Relaxed structures from a DFT study of Cl on O's site in amorphous In-Zn oxide (In:Zn = 5:1)

They can include metastable forms and reference structures, such as a clean host or a free molecule. Learned potentials proposed many of the starting structures, and made any amorphous part.

A periodic cell (ClIn60O101Zn12, charge +1), relaxed in r2SCAN:
174
Lattice="13.2524 0 0 0 13.2524 0 0 0 13.2524" pbc="T T T"
O 12.233 5.455 0.033
O 2.041 6.759 0.003
In 10.778 6.965 0.047
In 6.85 9.654 0.059
In 7.501 6.441 0.299
O 4.747 9.824 0.265
O 6.505 4.616 0.455
Zn 4.197 11.588 0.515
In 10.131 11.446 0.629
O 11.435 2.865 0.715
O 6.06 12.667 0.711
O 8.927 13.236 0.75
O 1.791 4.151 0.983
Zn 9.803 4.331 1.068
O 1.528 9.296 1.291
O 6.917 8.084 1.395
O 3.175 12.9 1.442
O 11.731 10.198 1.508
O 8.435 10.496 1.46
In 4.846 0.999 1.702
In 10.219 1.37 1.678
In 13.011 11.959 1.747
In 1.623 2.195 1.755
In 12.69 4.593 1.874
In 2.352 5.978 1.901
In 12.96 8.301 1.899
O 10.948 7.64 2.023
O 8.469 5.717 2.092
O 11.098 12.74 2.095
O 8.9 2.949 2.166
In 7.089 4.087 2.394
O 3.53 7.666 2.418
O 0.602 0.543 2.491
In 7.258 11.98 2.469
O 0.406 6.35 2.647
Zn 10.218 9.489 2.683
O 6.024 2.354 2.82
O 10.896 4.737 2.916
O 3.282 1.896 2.953
Zn 7.359 8.633 3.089
O 0.4 3.27 3.158
In 2.306 9.364 3.306
O 0.943 11.282 3.291
In 2.491 12.794 3.383
In 9.922 6.536 3.509
O 5.574 12.951 3.464
O 8.405 13.236 3.63
O 10.966 1.627 3.744
O 3.056 5.036 3.699
O 5.851 4.888 3.925
O 3.503 10.964 3.877
O 9.134 8.444 4.024
O 0.142 8.868 3.953
O 6.843 10.413 3.964
In 4.367 3.334 4.062
In 9.853 3.363 4.178
In 4.394 6.897 4.185
O 10.774 10.624 4.232
In 13.036 1.414 4.259
In 10.317 12.779 4.268
Zn 1.24 4.446 4.47
O 6.41 7.567 4.458
In 6.816 1.101 4.569
In 12.844 10.803 4.834
O 8.955 5.391 5.047
In 5.22 11.364 4.955
O 1.809 0.608 5.098
O 2.732 8.147 5.089
O 8.233 2.514 5.222
O 11.334 7.096 5.236
O 12.294 12.89 5.217
In 0.241 7.438 5.426
O 5.133 1.96 5.53
In 6.941 5.766 5.535
Zn 7.054 9.079 5.551
O 0.333 2.878 5.699
In 10.384 9.085 5.775
O 1.113 5.668 5.939
O 1.262 10.516 6.146
O 10.666 3.733 6.168
O 3.393 3.825 6.234
O 4.855 6.244 6.216
O 6.403 12.728 6.236
O 9.687 12.883 6.301
O 5.306 9.483 6.423
In 2.101 2.27 6.604
O 3.853 11.708 6.641
In 1.886 12.443 6.627
In 10.274 5.814 6.707
In 3.131 9.558 6.699
O 8.536 9.758 6.668
O 11.722 10.481 6.762
In 2.92 5.938 6.929
In 8.112 11.833 6.967
In 8.791 3.032 7.146
In 5.167 3.218 7.186
O 6.924 4.255 7.17
O 7.506 7.011 7.212
In 12.313 3.278 7.32
In 11.488 12.716 7.303
O 0.208 8.145 7.441
In 4.848 0.028 7.718
O 10.493 7.695 7.684
In 5.506 7.773 7.709
O 2.756 0.73 7.793
O 3.343 7.815 7.951
O 0.249 12.461 7.964
O 11.777 1.457 8.145
In 0.114 10.19 8.087
O 12.407 5.141 8.329
O 0.886 2.826 8.392
O 9.389 4.743 8.37
In 8.641 8.388 8.419
O 5.631 1.777 8.544
O 8.783 1.7 8.66
O 2.154 10.157 8.712
O 2.908 5.019 8.791
In 12.299 7.19 8.848
O 7.681 11.84 8.948
In 7.346 5.386 8.979
In 0.589 0.922 9.235
O 6.729 8.913 9.16
O 5.552 6.368 9.317
In 0.983 4.716 9.383
O 10.962 12.415 9.36
Zn 7.232 2.012 9.716
O 4.724 12.489 9.698
In 10.457 1.384 9.906
In 2.495 8.341 9.856
In 6.146 10.835 9.894
O 8.653 6.708 9.993
O 0.901 6.874 10.041
O 9.506 9.506 10.003
O 12.681 10.021 10.099
Cl 2.942 2.14 10.227
Zn 4.02 5.629 10.257
O 4.456 9.758 10.265
In 9.267 11.594 10.332
O 7.17 3.873 10.45
In 2.921 11.245 10.403
In 10.013 5.176 10.547
O 1.256 12.642 10.535
Zn 5.505 7.996 10.636
O 10.902 3.339 10.8
O 11.432 6.865 10.756
O 12.4 1.041 10.923
In 12.47 12.058 10.946
O 9.094 0.284 11.122
O 3.748 7.35 11.224
Zn 8.485 8.206 11.186
In 4.544 0.668 11.348
In 11.228 9.119 11.285
O 0.745 4.257 11.412
O 6.467 1.411 11.461
O 2.086 9.592 11.63
O 4.177 4.497 11.733
O 7.333 11.105 11.739
O 10.778 11.192 11.936
In 12.491 2.824 12.133
In 5.916 3.479 12.112
In 0.385 6.44 12.057
O 6.816 7.884 12.052
O 3.412 12.403 12.128
In 2.58 3.456 12.425
Zn 1.64 13.213 12.516
In 7.56 13.181 12.486
O 9.354 5.483 12.719
O 9.683 8.571 12.658
O 12.664 8.286 12.814
Zn 0.64 9.919 12.832
O 1.181 1.815 12.944
O 0.239 11.854 12.966
O 4.366 2.067 13.083
In 3.242 8.445 13.097

A periodic cell (ClIn60O101Zn12, charge +1), relaxed in HSE06:
174
Lattice="13.2524 0 0 0 13.2524 0 0 0 13.2524" pbc="T T T"
O 12.256 5.47 0.046
O 2.062 6.779 0.014
In 10.806 6.978 0.047
In 6.84 9.654 0.049
In 7.519 6.443 0.297
O 4.742 9.818 0.274
O 6.541 4.611 0.43
Zn 4.213 11.601 0.505
In 10.116 11.46 0.631
O 9.003 0.039 0.668
O 11.44 2.877 0.714
O 6.074 12.691 0.718
O 1.847 4.15 0.983
Zn 9.811 4.335 1.07
O 1.514 9.292 1.316
O 6.966 8.091 1.377
O 8.377 10.561 1.401
O 11.71 10.206 1.501
O 3.195 12.901 1.462
In 4.842 1.003 1.696
In 10.237 1.381 1.682
In 1.622 2.212 1.764
In 12.988 11.964 1.758
In 12.685 4.61 1.89
In 2.378 5.977 1.899
In 12.986 8.284 1.92
O 10.991 7.616 2.029
O 8.482 5.712 2.082
O 11.087 12.74 2.11
O 8.921 2.954 2.184
In 7.106 4.082 2.372
O 3.525 7.663 2.442
O 0.602 0.553 2.493
In 7.227 11.965 2.487
O 0.434 6.339 2.63
Zn 10.29 9.473 2.711
O 6.045 2.348 2.774
O 3.292 1.924 2.933
O 10.904 4.746 2.938
Zn 7.354 8.625 3.091
O 0.402 3.285 3.156
In 2.311 9.373 3.314
O 0.915 11.289 3.294
In 2.464 12.792 3.372
In 9.916 6.537 3.504
O 5.588 12.954 3.472
O 8.412 13.213 3.612
O 10.98 1.631 3.746
O 3.088 5.04 3.699
O 5.897 4.86 3.916
O 3.486 10.988 3.874
In 4.395 3.346 4.023
O 9.152 8.45 3.996
O 0.153 8.861 3.976
O 6.809 10.404 3.966
In 9.871 3.362 4.185
In 4.372 6.936 4.21
In 13.044 1.413 4.263
O 10.798 10.622 4.256
In 10.321 12.779 4.272
In 6.842 1.113 4.53
Zn 1.265 4.467 4.46
O 6.397 7.561 4.455
In 12.854 10.809 4.859
O 8.946 5.407 5.044
In 5.201 11.376 4.952
O 1.805 0.599 5.092
O 2.765 8.206 5.085
O 8.275 2.487 5.23
O 12.285 12.899 5.221
O 11.321 7.117 5.25
O 5.179 1.995 5.46
In 6.929 5.769 5.527
In 0.214 7.453 5.465
Zn 7.027 9.079 5.556
O 0.34 2.875 5.705
In 10.381 9.095 5.786
O 1.151 5.711 5.915
O 10.671 3.759 6.174
O 4.838 6.249 6.205
O 1.26 10.528 6.174
O 6.389 12.709 6.24
O 3.407 3.801 6.276
O 9.69 12.829 6.299
O 5.298 9.472 6.445
In 2.095 2.27 6.619
O 3.847 11.686 6.649
In 1.896 12.451 6.627
In 10.236 5.829 6.697
In 3.131 9.559 6.717
O 8.534 9.746 6.661
O 11.733 10.48 6.774
In 2.933 5.908 6.954
In 8.096 11.816 6.957
In 8.793 3.053 7.143
In 5.199 3.169 7.145
O 6.919 4.256 7.16
O 7.485 7.011 7.207
In 12.312 3.272 7.316
In 11.486 12.715 7.306
O 0.176 8.152 7.466
O 10.472 7.683 7.689
In 5.495 7.763 7.71
In 4.852 13.24 7.736
O 2.803 0.732 7.75
O 3.332 7.81 7.952
O 0.254 12.484 7.951
O 11.759 1.462 8.148
In 0.111 10.199 8.105
O 12.438 5.122 8.332
O 0.875 2.799 8.404
O 9.378 4.759 8.361
In 8.623 8.379 8.419
O 5.646 1.744 8.504
O 8.79 1.741 8.659
O 2.141 10.143 8.738
O 2.866 5.035 8.815
In 12.29 7.162 8.849
O 7.68 11.794 8.931
In 7.331 5.372 8.977
In 0.536 0.915 9.249
O 6.717 8.905 9.156
O 5.546 6.36 9.305
In 0.969 4.693 9.409
O 10.968 12.421 9.362
Zn 7.222 1.998 9.714
O 4.723 12.476 9.71
In 10.439 1.391 9.907
In 2.481 8.327 9.856
In 6.146 10.824 9.903
O 8.629 6.689 9.991
O 9.495 9.502 9.996
O 0.885 6.87 10.068
O 12.662 10.043 10.107
Cl 2.933 2.106 10.225
Zn 4.02 5.623 10.261
O 4.455 9.768 10.284
In 9.267 11.59 10.31
O 7.128 3.864 10.435
In 2.913 11.235 10.417
In 10.008 5.188 10.55
O 1.227 12.635 10.536
Zn 5.508 7.989 10.631
O 11.405 6.874 10.73
O 10.885 3.35 10.809
O 12.375 1.049 10.934
In 12.449 12.057 10.964
O 9.048 0.275 11.061
O 3.743 7.356 11.212
Zn 8.493 8.191 11.185
In 11.22 9.123 11.275
In 4.539 0.661 11.352
O 0.74 4.242 11.426
O 6.455 1.398 11.47
O 2.079 9.587 11.635
O 4.166 4.467 11.722
O 7.309 11.111 11.735
O 10.758 11.196 11.937
In 12.476 2.831 12.133
In 5.907 3.472 12.108
In 0.413 6.443 12.081
O 6.82 7.885 12.055
O 3.397 12.408 12.125
In 2.583 3.428 12.427
Zn 1.617 13.216 12.51
In 7.569 13.176 12.483
O 9.704 8.557 12.644
O 9.376 5.507 12.724
O 12.664 8.278 12.807
Zn 0.635 9.915 12.85
O 1.174 1.821 12.96
O 0.223 11.854 12.985
O 4.365 2.058 13.074
In 3.249 8.456 13.067

A periodic cell (ClIn60O101Zn12, charge -1), relaxed in r2SCAN:
174
Lattice="13.2524 0 0 0 13.2524 0 0 0 13.2524" pbc="T T T"
In 6.786 9.651 0.022
O 12.293 5.375 0.133
In 7.495 6.451 0.333
O 4.72 9.906 0.285
O 6.303 4.7 0.392
O 5.776 12.931 0.389
O 11.236 2.781 0.634
In 10.051 11.335 0.613
Zn 4.045 11.602 0.594
O 8.711 13.144 0.902
Zn 9.816 4.249 1.031
O 1.886 4.178 1.069
O 1.534 9.361 1.269
O 6.77 8.074 1.368
O 8.283 10.486 1.387
O 11.683 10.201 1.531
O 3.141 12.966 1.543
In 10.098 1.339 1.675
In 4.773 1.091 1.761
In 1.583 2.238 1.822
In 12.942 8.333 1.792
In 12.927 12.009 1.768
In 2.35 6.056 1.894
In 12.705 4.736 2.035
O 10.961 7.563 1.964
O 10.98 12.706 2.063
O 8.814 2.949 2.175
O 8.299 5.76 2.211
In 7.012 4.108 2.329
O 3.545 7.785 2.354
In 7.305 12.015 2.476
O 0.529 0.59 2.552
O 0.44 6.478 2.743
Zn 10.352 9.414 2.744
O 5.974 2.396 2.862
O 10.831 4.706 2.879
Zn 7.387 8.647 3.009
O 3.227 1.96 3.05
O 0.395 3.348 3.24
In 2.264 9.369 3.289
O 0.892 11.312 3.27
In 2.42 12.778 3.44
O 5.595 12.954 3.364
In 9.868 6.519 3.474
O 10.897 1.619 3.713
O 3.093 5.218 3.651
O 8.362 13.234 3.739
O 5.836 4.942 3.903
O 0.127 8.945 3.87
O 6.825 10.414 3.892
O 3.458 10.945 3.923
O 9.14 8.468 3.962
In 4.329 3.448 4.102
In 4.488 6.929 4.073
In 9.809 3.372 4.199
In 12.935 1.443 4.285
O 10.774 10.634 4.271
In 10.283 12.786 4.304
O 6.482 7.558 4.416
In 6.739 1.137 4.614
Zn 1.376 4.345 4.641
In 12.849 10.833 4.872
In 5.22 11.33 4.928
O 8.991 5.374 5.069
O 11.361 7.061 5.085
O 2.688 8.031 5.063
O 1.778 0.432 5.186
O 8.203 2.504 5.235
In 0.211 7.397 5.204
O 12.242 12.903 5.215
In 6.968 5.745 5.538
Zn 7.067 9.085 5.488
O 5.061 2.067 5.57
O 0.327 2.754 5.755
In 10.352 9.094 5.782
O 3.021 3.878 5.859
O 0.938 5.667 6.05
O 1.26 10.497 6.138
O 10.732 3.664 6.168
O 4.844 6.273 6.158
O 6.379 12.704 6.158
O 5.262 9.433 6.265
In 2.207 2.091 6.441
O 9.697 12.936 6.353
In 3.1 9.535 6.622
O 8.465 9.844 6.614
In 10.439 5.834 6.673
In 2.9 6.061 6.701
O 3.906 11.636 6.702
O 11.741 10.494 6.79
In 1.936 12.346 6.828
In 8.097 11.891 6.963
In 8.798 3.049 7.136
O 6.913 4.257 7.142
O 7.402 7.034 7.217
O 0.298 8.071 7.278
In 11.502 12.724 7.332
In 5.184 3.163 7.36
In 12.44 3.329 7.393
O 10.316 7.784 7.424
In 5.476 7.816 7.669
O 2.919 0.708 7.797
In 4.919 13.184 7.801
O 3.345 7.91 7.945
O 0.23 12.492 7.988
In 0.059 10.016 8.124
O 11.84 1.515 8.2
O 9.308 4.804 8.243
O 6.019 1.542 8.339
O 12.002 5.218 8.251
O 1.109 2.772 8.366
In 8.615 8.416 8.374
In 0.388 6.414 8.51
O 8.858 1.804 8.725
O 2.366 5.527 8.715
O 2.111 10.299 8.7
In 3.029 3.565 8.996
In 7.322 5.438 8.955
O 7.672 11.884 8.952
O 6.7 8.979 9.114
In 0.455 0.961 9.262
O 5.481 6.431 9.315
O 10.916 12.485 9.37
Zn 7.256 2.015 9.745
O 8.743 6.723 9.91
In 2.613 8.558 9.926
In 6.142 10.88 9.918
O 4.745 12.541 9.875
In 10.47 1.451 9.961
In 10.404 5.308 10.015
O 9.526 9.506 9.962
O 12.668 10.133 10.13
Zn 3.839 5.932 10.227
O 0.912 7.389 10.222
O 4.42 9.825 10.21
O 6.922 3.903 10.319
In 9.261 11.583 10.34
In 2.88 11.39 10.423
Cl 2.759 1.642 10.538
Zn 5.577 8.055 10.609
O 1.124 12.644 10.557
O 10.9 3.437 10.73
O 12.354 1.101 11.004
O 11.519 6.767 11.024
In 12.371 12.092 10.982
O 3.879 4.233 11.09
O 9.129 0.293 11.182
Zn 8.593 8.142 11.188
In 11.315 8.985 11.152
O 3.843 7.473 11.341
O 0.729 4.287 11.422
O 6.469 1.524 11.502
O 2.161 9.743 11.699
O 7.314 11.148 11.738
In 4.677 0.532 11.788
O 10.716 11.177 11.939
In 5.751 3.581 12.001
In 0.371 6.374 11.975
O 6.886 7.919 12.011
In 12.427 2.999 12.147
O 3.222 12.428 12.238
In 2.427 3.52 12.437
Zn 1.46 0.04 12.502
In 7.571 13.237 12.469
O 9.779 8.592 12.623
O 12.727 8.314 12.835
Zn 0.613 9.965 12.768
O 9.26 5.485 12.883
O 0.143 11.881 13.005
O 1.083 1.867 13.051
O 4.287 2.272 13.118
O 2.033 6.76 13.234
In 10.79 6.872 13.19
In 3.196 8.506 13.193

A periodic cell (ClIn60O101Zn12, charge -1), relaxed in HSE06:
174
Lattice="13.2524 0 0 0 13.2524 0 0 0 13.2524" pbc="T T T"
In 6.775 9.651 0.019
O 12.296 5.385 0.172
O 4.715 9.896 0.288
O 6.33 4.686 0.377
In 7.495 6.448 0.352
O 5.76 12.95 0.351
O 11.181 2.75 0.588
In 10.046 11.352 0.616
Zn 4.064 11.616 0.566
O 8.715 13.163 0.883
Zn 9.823 4.231 1.022
O 2.031 4.17 1.057
O 1.538 9.365 1.291
O 6.807 8.089 1.36
O 8.264 10.524 1.36
O 11.672 10.212 1.532
O 3.162 12.967 1.549
In 4.777 1.091 1.749
In 10.08 1.34 1.68
In 1.594 2.275 1.821
In 12.958 8.344 1.803
In 12.908 12.026 1.772
In 2.377 6.054 1.882
O 10.991 7.551 1.985
In 12.681 4.81 2.089
O 10.97 12.714 2.066
O 8.816 2.957 2.197
O 8.271 5.77 2.236
In 7.011 4.108 2.328
O 3.552 7.78 2.367
O 0.533 0.618 2.54
In 7.323 11.997 2.51
O 0.476 6.502 2.723
O 5.983 2.389 2.836
Zn 10.382 9.404 2.763
O 10.814 4.711 2.896
O 3.241 1.975 3.03
Zn 7.368 8.627 3.03
O 0.401 3.389 3.208
In 2.282 9.363 3.298
O 0.86 11.332 3.269
In 2.395 12.78 3.416
O 5.629 12.952 3.352
In 9.849 6.521 3.48
O 3.121 5.23 3.644
O 10.898 1.625 3.71
O 8.379 13.221 3.748
O 5.854 4.918 3.919
O 0.147 8.948 3.891
O 6.803 10.405 3.905
O 3.445 10.968 3.912
O 9.145 8.469 3.958
In 4.338 3.447 4.091
In 4.468 6.937 4.095
In 9.805 3.369 4.207
In 12.929 1.446 4.266
O 10.789 10.63 4.29
In 10.293 12.786 4.319
O 6.458 7.552 4.432
In 6.751 1.143 4.595
Zn 1.401 4.372 4.617
In 12.857 10.838 4.884
In 5.202 11.335 4.921
O 8.984 5.383 5.079
O 11.364 7.062 5.093
O 2.723 8.083 5.061
O 1.78 0.434 5.165
O 12.24 12.91 5.213
O 8.228 2.478 5.25
In 0.193 7.432 5.251
O 5.106 2.094 5.544
In 6.96 5.745 5.544
Zn 7.039 9.087 5.508
O 0.302 2.753 5.733
O 3.006 3.853 5.83
In 10.336 9.111 5.79
O 0.975 5.704 6.015
O 10.725 3.676 6.169
O 4.828 6.27 6.164
O 1.263 10.501 6.16
O 6.368 12.688 6.152
O 5.255 9.438 6.302
In 2.174 2.093 6.423
O 9.707 12.878 6.361
In 3.103 9.535 6.644
O 8.457 9.844 6.618
In 10.437 5.841 6.666
In 2.907 6.034 6.721
O 3.894 11.629 6.7
O 11.76 10.488 6.795
In 1.939 12.36 6.802
In 8.08 11.884 6.962
In 8.8 3.072 7.137
O 6.914 4.258 7.151
O 7.379 7.034 7.223
In 5.202 3.137 7.348
O 0.283 8.062 7.315
In 11.508 12.715 7.337
In 12.428 3.314 7.38
O 10.279 7.787 7.401
O 2.94 0.719 7.743
In 5.463 7.806 7.681
In 4.91 13.172 7.797
O 3.335 7.902 7.955
O 0.243 12.519 7.967
In 0.065 10.017 8.133
O 11.828 1.515 8.201
O 9.317 4.822 8.236
O 12.026 5.212 8.228
O 6.022 1.518 8.321
O 1.103 2.746 8.348
In 8.599 8.412 8.378
In 0.398 6.404 8.536
O 8.867 1.843 8.726
O 2.357 5.492 8.705
O 2.1 10.282 8.728
O 7.675 11.843 8.946
In 3.038 3.536 8.972
In 7.322 5.434 8.96
O 6.691 8.97 9.122
In 0.429 0.957 9.264
O 5.484 6.424 9.318
O 10.925 12.48 9.372
Zn 7.248 2.012 9.735
O 8.746 6.711 9.905
In 2.615 8.556 9.941
In 6.136 10.871 9.924
O 4.737 12.527 9.86
In 10.459 1.451 9.962
In 10.418 5.309 9.999
O 9.524 9.498 9.96
O 12.646 10.128 10.127
Zn 3.842 5.917 10.231
O 0.942 7.351 10.242
O 4.415 9.829 10.224
O 6.906 3.904 10.316
In 9.265 11.574 10.329
In 2.873 11.386 10.429
Cl 2.746 1.627 10.512
Zn 5.58 8.041 10.619
O 1.103 12.638 10.553
O 10.901 3.443 10.719
O 12.341 1.102 10.999
O 11.527 6.757 11.023
In 12.36 12.085 10.988
O 9.105 0.279 11.149
O 3.873 4.206 11.068
In 11.313 8.97 11.146
Zn 8.596 8.126 11.19
O 3.838 7.468 11.338
O 6.47 1.513 11.493
O 0.708 4.284 11.469
O 2.155 9.743 11.707
O 7.295 11.144 11.736
In 4.676 0.537 11.775
O 10.703 11.195 11.945
In 5.75 3.57 11.995
In 0.373 6.37 12.002
O 6.893 7.918 12.023
In 12.41 2.988 12.146
O 3.217 12.441 12.22
In 2.43 3.5 12.417
Zn 1.449 0.045 12.497
In 7.568 13.228 12.459
O 9.804 8.579 12.605
O 12.726 8.31 12.847
Zn 0.613 9.969 12.789
O 9.269 5.517 12.928
O 0.132 11.887 13.018
O 1.086 1.877 13.059
O 4.298 2.263 13.086
O 2.03 6.785 13.244
In 10.807 6.883 13.204
In 3.19 8.515 13.185

A periodic cell (In60O102Zn12), relaxed in r2SCAN:
174
Lattice="13.2524 0 0 0 13.2524 0 0 0 13.2524" pbc="T T T"
O 4.302 2.358 0.008
O 2.203 6.699 0.034
In 6.837 9.651 0.019
In 3.25 8.518 0.068
In 7.494 6.456 0.333
O 4.769 9.927 0.33
Zn 4.227 11.72 0.314
O 6.32 4.694 0.415
O 11.318 2.839 0.645
In 10.064 11.455 0.58
O 8.803 13.226 0.727
O 5.999 12.745 0.755
O 1.747 4.121 1.026
Zn 9.73 4.282 1.029
O 1.495 9.259 1.348
O 3.032 12.921 1.321
O 6.774 8.085 1.368
O 8.387 10.471 1.408
O 11.634 10.198 1.539
In 10.117 1.363 1.64
In 4.736 1.028 1.656
In 1.463 2.193 1.819
In 12.609 4.599 1.844
In 12.916 11.948 1.776
In 12.861 8.313 1.9
In 2.295 5.943 1.956
O 10.858 7.6 1.951
O 11.002 12.742 2.071
O 8.768 2.942 2.15
O 8.237 5.765 2.226
In 6.962 4.125 2.362
In 7.184 11.948 2.413
O 3.465 7.622 2.513
O 0.496 0.534 2.58
O 0.336 6.339 2.622
Zn 10.114 9.474 2.641
O 10.772 4.737 2.789
O 3.186 1.85 2.938
O 5.945 2.359 2.91
Zn 7.213 8.518 3.096
O 0.237 3.285 3.198
O 0.846 11.285 3.334
In 2.392 12.796 3.34
In 2.215 9.371 3.361
In 9.843 6.542 3.471
O 5.512 13.019 3.482
O 8.364 13.167 3.58
O 10.879 1.631 3.721
O 3.456 10.992 3.719
O 2.92 4.97 3.819
In 4.28 3.341 3.95
O 5.73 4.895 3.944
O 6.705 10.4 3.889
O 9.023 8.457 3.966
O 0.086 8.877 3.958
In 9.77 3.402 4.135
O 10.699 10.626 4.231
In 10.282 12.783 4.25
In 12.952 1.45 4.34
In 4.258 6.882 4.322
In 6.872 1.077 4.493
Zn 1.077 4.457 4.515
O 6.285 7.547 4.555
In 12.757 10.798 4.881
In 5.113 11.376 4.878
O 8.907 5.372 5.016
O 1.76 0.591 5.114
O 11.309 7.069 5.094
O 2.668 8.211 5.163
O 8.199 2.464 5.269
O 12.233 12.918 5.256
In 0.127 7.451 5.434
Zn 6.939 9.131 5.53
In 6.902 5.705 5.551
In 10.255 9.115 5.744
O 4.336 2.282 5.781
O 0.449 2.9 5.753
O 10.791 3.766 5.987
O 1.025 5.692 5.969
O 1.168 10.537 6.207
O 6.335 12.897 6.176
O 4.62 6.125 6.3
O 9.616 12.95 6.267
O 5.206 9.54 6.433
O 3.736 11.788 6.486
In 2.254 2.251 6.563
In 10.331 5.82 6.646
O 8.379 9.87 6.604
In 1.727 12.477 6.677
In 3.054 9.626 6.78
O 11.663 10.528 6.79
In 8.038 11.925 6.956
In 9.159 2.735 7.129
O 6.844 4.222 7.138
In 2.701 6.051 7.165
O 7.348 6.984 7.222
In 11.418 12.817 7.334
In 5.083 3.376 7.432
In 12.365 3.354 7.357
O 10.239 7.783 7.382
O 0.196 8.113 7.457
In 4.741 0.056 7.574
O 3.126 3.911 7.67
In 5.43 7.759 7.682
O 11.147 1.72 7.844
O 2.678 0.7 7.906
O 3.344 7.916 8.061
In 0.03 10.145 8.141
O 0.15 12.616 8.056
O 9.266 4.618 8.19
O 11.89 5.242 8.194
O 0.748 2.683 8.449
In 8.571 8.426 8.354
O 8.565 1.613 8.703
O 5.324 1.756 8.732
O 2.12 10.259 8.747
In 7.332 5.357 8.927
O 7.675 11.866 8.938
O 1.798 5.786 9.027
In 13.111 6.733 8.967
O 6.672 8.944 9.103
O 5.485 6.361 9.335
In 0.923 0.876 9.445
O 10.864 12.527 9.361
O 4.658 12.425 9.474
In 2.074 3.839 9.603
Zn 7.113 2.068 9.746
O 8.741 6.65 9.844
In 6.128 10.885 9.839
In 10.352 1.398 9.894
O 9.51 9.5 9.941
In 10.361 5.227 9.957
In 2.633 8.494 10.021
O 12.658 10.223 10.133
O 4.459 9.807 10.283
O 6.866 3.903 10.393
In 9.244 11.581 10.356
O 0.818 7.701 10.528
In 2.94 11.318 10.469
O 2.517 1.951 10.551
Zn 4.188 5.844 10.632
Zn 5.624 8.104 10.625
In 4.335 0.936 10.663
O 10.845 3.365 10.711
O 11.596 6.799 10.656
O 1.244 12.546 10.711
O 12.381 1.096 10.826
In 12.409 12.163 11.008
O 3.867 4.121 11.13
Zn 8.629 8.064 11.13
In 11.342 9.018 11.12
O 9.007 0.294 11.155
O 6.232 1.423 11.44
O 0.827 4.214 11.385
O 3.929 7.498 11.432
O 7.258 11.141 11.716
O 2.25 9.778 11.841
O 10.742 11.205 11.919
O 6.944 7.904 12.013
O 3.595 12.697 11.977
In 12.431 2.896 12.06
In 5.745 3.481 12.109
In 0.53 6.379 12.097
In 7.41 13.225 12.442
In 2.483 3.223 12.489
O 9.831 8.542 12.526
Zn 1.743 13.154 12.691
Zn 0.62 9.894 12.822
O 9.283 5.525 12.874
O 12.695 8.237 12.902
O 0.213 11.839 13.038
O 1.026 1.734 13.052
O 12.289 5.354 13.19
In 10.839 6.891 13.193
